Relaxed point defects in Sb4Te3Se3 (Cm)

Each is one defect in a periodic cell, named by the atoms that it adds and removes. Nearby atoms may have rearranged, and its site needn't be the most stable one. Unless it was free, the lattice is the bulk crystal's, which may come from another functional.

One Te vacancy (Sb24Se18Te17), relaxed in r2SCAN+D4:
59
Lattice="0 12.4882 0 -9.3351 -18.7323 -7.1398 -1.7254 0 14.2996" pbc="T T T"
Se -7.598 -12.488 -5.791
Se -7.613 -8.314 -5.74
Se -7.613 -4.174 -5.74
Sb -5.988 -10.411 -4.375
Sb -5.954 -6.244 -4.38
Sb -5.988 -2.077 -4.375
Te -4.443 0 -2.972
Te -4.429 -8.342 -2.905
Te -4.429 -4.146 -2.905
Se -8.031 -14.527 -2.155
Se -8.031 -10.449 -2.155
Se -8.187 -6.244 -2.159
Sb -6.603 0 -0.863
Sb -6.435 -8.428 -0.695
Sb -6.435 -4.06 -0.695
Sb -10.132 -14.581 -0.017
Sb -10.132 -10.395 -0.017
Sb -0.035 4.146 0.049
Sb -0.035 8.342 0.049
Sb -10.174 -6.244 0.089
Se -5.111 -2.174 0.616
Se -5.111 2.174 0.616
Se -5.121 -6.244 0.661
Se -8.568 -12.488 1.355
Se -8.593 -8.344 1.428
Se -8.593 -4.144 1.428
Te -2.055 4.106 2.147
Te -2.055 8.382 2.147
Sb -6.742 -6.244 2.745
Sb -6.826 -10.405 2.783
Sb -6.826 -2.084 2.783
Sb -0.61 6.244 3.502
Sb -10.611 -12.488 3.577
Sb -0.559 1.634 3.571
Sb -0.559 10.855 3.571
Te -5.249 0 4.083
Te -5.294 -8.328 4.209
Te -5.294 -4.16 4.209
Se -8.913 -14.549 5.008
Se -8.913 -10.427 5.008
Se -9.114 -6.244 5.154
Te -2.423 -2.02 5.75
Te -2.423 2.02 5.75
Te -2.45 6.244 5.745
Sb -7.395 0 6.416
Sb -7.337 -8.388 6.518
Sb -7.337 -4.1 6.518
Sb -10.904 -6.244 7.079
Se -5.975 -6.244 7.828
Se -5.965 -2.099 7.779
Se -5.965 2.099 7.779
Te -2.89 0 9.338
Te -2.865 4.182 9.278
Te -2.865 8.307 9.278
Sb -1.324 2.126 10.705
Sb -1.324 10.362 10.705
Te -3.29 -2.074 12.928
Te -3.29 2.074 12.928
Te -3.271 6.244 12.909

One Se vacancy (Sb24Se17Te18), relaxed in r2SCAN+D4:
59
Lattice="0 12.4882 0 -9.3351 -18.7323 -7.1398 -1.7254 0 14.2996" pbc="T T T"
Se -7.683 -8.351 -5.752
Se -7.683 -4.137 -5.752
Se -7.645 -12.488 -5.687
Sb -5.954 -6.244 -4.428
Sb -6.076 -10.427 -4.324
Sb -6.076 -2.061 -4.324
Sb -9.63 -12.488 -3.459
Te -4.432 -8.271 -2.962
Te -4.432 -4.217 -2.962
Te -4.44 0 -2.923
Se -8.162 -14.591 -2.193
Se -8.162 -10.385 -2.193
Sb -6.43 -7.795 -0.914
Sb -6.43 -4.693 -0.914
Sb -6.336 0 -0.569
Sb -10.123 -14.565 0.01
Sb -10.123 -10.411 0.01
Sb -0.108 0 0.041
Se -4.966 -6.244 0.635
Se -5.083 -2.002 0.677
Se -5.083 2.002 0.677
Se -8.563 -12.488 1.425
Se -8.576 -8.283 1.427
Se -8.576 -4.205 1.427
Te -2.108 0 2.136
Te -1.967 4.1 2.213
Te -1.967 8.389 2.213
Sb -6.761 -10.411 2.721
Sb -6.761 -2.077 2.721
Sb -6.985 -6.244 2.93
Sb -10.551 -16.617 3.532
Sb -10.551 -8.359 3.532
Sb -0.5 2.104 3.597
Sb -0.5 10.384 3.597
Te -5.321 -8.32 4.229
Te -5.321 -4.168 4.229
Te -5.31 0 4.258
Se -8.985 -14.588 5.01
Se -8.985 -10.388 5.01
Se -8.887 -6.244 4.973
Te -2.474 -2.117 5.782
Te -2.474 2.117 5.782
Te -2.392 6.244 5.799
Sb -7.384 -8.395 6.435
Sb -7.384 -4.094 6.435
Sb -7.313 0 6.473
Sb -11.021 -14.602 7.13
Sb -11.021 -10.375 7.13
Sb -0.867 0 7.157
Se -6.04 -6.244 7.796
Se -6.017 -2.056 7.8
Se -6.017 2.056 7.8
Te -2.821 0 9.231
Te -2.855 4.159 9.308
Te -2.855 8.329 9.308
Sb -1.316 6.244 10.729
Te -3.294 -2.089 12.888
Te -3.294 2.089 12.888
Te -3.309 6.244 12.938

One Sb vacancy (Sb23Se18Te18), relaxed in r2SCAN+rVV10:
59
Lattice="0 12.4763 0 -9.2631 -18.7144 -7.1303 -1.7231 0 14.2948" pbc="T T T"
Se -7.631 -12.475 -5.742
Se -7.607 -8.291 -5.718
Se -7.606 -4.182 -5.717
Sb -5.804 -10.391 -4.466
Sb -5.803 -2.084 -4.466
Sb -5.932 -6.237 -4.345
Sb -9.596 -12.476 -3.677
Te -4.322 0 -3.009
Te -4.387 -8.311 -2.876
Te -4.386 -4.165 -2.876
Se -8.018 -6.234 -2.151
Se -8.044 -14.563 -2.121
Se -8.043 -10.383 -2.118
Sb -6.467 -8.327 -0.708
Sb -6.466 -4.159 -0.707
Sb -6.469 -0.002 -0.738
Se -5.086 -2.082 0.623
Se -5.085 2.088 0.621
Se -5.111 -6.234 0.666
Se -8.459 -12.473 1.365
Se -8.501 -8.264 1.428
Se -8.501 -4.208 1.428
Te -2.032 0.004 2.143
Te -1.989 4.18 2.126
Te -1.989 8.302 2.125
Sb -6.703 -10.463 2.837
Sb -6.855 -6.236 2.787
Sb -6.704 -2.009 2.836
Sb -0.489 2.09 3.575
Sb -0.492 10.388 3.574
Sb -10.513 -16.6 3.651
Sb -10.512 -8.347 3.653
Te -5.217 -8.335 4.237
Te -5.218 -4.137 4.237
Te -5.262 0.002 4.236
Se -8.934 -14.622 4.996
Se -8.934 -10.323 4.994
Se -8.95 -6.237 4.973
Te -2.463 6.24 5.733
Te -2.489 -2.075 5.752
Te -2.487 2.08 5.752
Sb -7.209 -8.384 6.512
Sb -7.209 -4.087 6.512
Sb -10.871 -14.546 7.131
Sb -10.871 -10.4 7.132
Sb -10.961 -6.235 7.145
Sb -0.907 4.187 7.111
Sb -0.911 8.294 7.113
Sb -0.889 0.002 7.218
Se -5.907 -6.235 7.82
Se -5.885 -2.193 7.797
Se -5.887 2.197 7.797
Te -2.899 0.004 9.298
Te -2.891 4.186 9.329
Te -2.893 8.295 9.332
Sb -1.318 6.24 10.721
Te -3.292 -2.093 12.925
Te -3.292 2.099 12.925
Te -3.264 6.24 12.929
